Relaxed crystal structures

InGa7As8 (F-43m), relaxed in HSE06:
{"group": "F-43m", "cell": {"a": 11.476}, "sites": [["In", "4a", 0, 0, 0], ["Ga", "4b", 0.5, 0.5, 0.5], ["Ga", "24g", 0.0001, 0.25, 0.25], ["As", "16e", 0.1297, 0.1297, 0.1297], ["As", "16e", 0.625, 0.625, 0.625]]}

InAl3As4 (P-43m), relaxed in HSE06:
{"group": "P-43m", "cell": {"a": 5.782}, "sites": [["In", "1a", 0, 0, 0], ["Al", "3c", 0, 0.5, 0.5], ["As", "4e", 0.2602, 0.2602, 0.2602]]}

LiInTe2 (I-42d), relaxed in HSE06:
{"group": "I-42d", "cell": {"a": 6.469, "c": 12.668}, "sites": [["Li", "4a", 0, 0, 0], ["In", "4b", 0, 0, 0.5], ["Te", "8d", 0.2446, 0.25, 0.125]]}

InAl2As3 (Imm2), relaxed in HSE06:
{"group": "Imm2", "cell": {"a": 4.113, "b": 12.343, "c": 5.811}, "sites": [["In", "2a", 0, 0, 0], ["Al", "4d", 0, 0.3312, -0.0008], ["As", "2b", 0, 0.5, 0.2222], ["As", "4d", 0, 0.1749, 0.2622]]}

LiZn2InTe4 (I-42m), relaxed in HSE06:
{"group": "I-42m", "cell": {"a": 6.269, "c": 12.554}, "sites": [["Li", "2a", 0, 0, 0], ["In", "2b", 0, 0, 0.5], ["Zn", "4d", 0, 0.5, 0.25], ["Te", "8i", 0.2441, 0.2441, 0.1305]]}

LiCdZnInTe4 (I-4), relaxed in HSE06:
{"group": "I-4", "cell": {"a": 6.409, "c": 12.655}, "sites": [["Li", "2a", 0, 0, 0], ["In", "2b", 0, 0, 0.5], ["Zn", "2c", 0, 0.5, 0.25], ["Cd", "2d", 0, 0.5, 0.75], ["Te", "8g", 0.2343, 0.2573, 0.1259]]}

In3Al5As8 (P-4), relaxed in HSE06:
{"group": "P-4", "cell": {"a": 5.842, "c": 11.626}, "sites": [["In", "1a", 0, 0, 0], ["In", "2g", 0, 0.5, 0.2543], ["Al", "1b", 0, 0, 0.5], ["Al", "1c", 0.5, 0.5, 0], ["Al", "1d", 0.5, 0.5, 0.5], ["Al", "2g", 0, 0.5, 0.7458], ["As", "4h", 0.2745, 0.2489, 0.1271], ["As", "4h", 0.7639, 0.7384, 0.6176]]}

MgInAlSiAs4 (I-4), relaxed in HSE06:
{"group": "I-4", "cell": {"a": 5.896, "c": 11.246}, "sites": [["In", "2a", 0, 0, 0], ["Al", "2b", 0, 0, 0.5], ["Mg", "2c", 0, 0.5, 0.25], ["Si", "2d", 0, 0.5, 0.75], ["As", "8g", 0.2811, 0.2446, 0.1298]]}

In3Al5As8 (C2), relaxed in HSE06:
{"group": "C2", "cell": {"a": 13.043, "b": 5.84, "c": 11.641, "beta": 116.53}, "sites": [["In", "2a", 0, 0, 0], ["In", "4c", 0.2521, -0.0006, 0.3742], ["Al", "4c", 0.2522, 0.4996, 0.1247], ["Al", "4c", -0.0042, 0.4998, 0.2472], ["Al", "2b", 0, -0.0013, 0.5], ["As", "4c", 0.8673, 0.7375, 0.0632], ["As", "4c", 0.1257, 0.2784, 0.1881], ["As", "4c", 0.8813, 0.2349, 0.3093], ["As", "4c", 0.1125, 0.7493, 0.4293]]}

In3Al5As8 (Pm), relaxed in HSE06:
{"group": "Pm", "cell": {"a": 7.131, "b": 8.228, "c": 6.766, "beta": 89.96}, "sites": [["In", "1a", 0.1667, 0, 0], ["In", "1b", 0.1727, 0.5, 0.0002], ["In", "1b", 0.8303, 0.5, 0.4994], ["Al", "1a", 0.83, 0, 0.4977], ["Al", "2c", 0.6669, 0.2461, -0.0023], ["Al", "2c", 0.3389, 0.2455, 0.4974], ["As", "1a", 0.1625, 0, 0.3906], ["As", "1b", 0.1859, 0.5, 0.3886], ["As", "2c", 0.6614, 0.237, 0.3637], ["As", "1a", 0.8213, 0, 0.8645], ["As", "1b", 0.8202, 0.5, 0.8896], ["As", "2c", 0.3506, 0.2486, 0.8607]]}
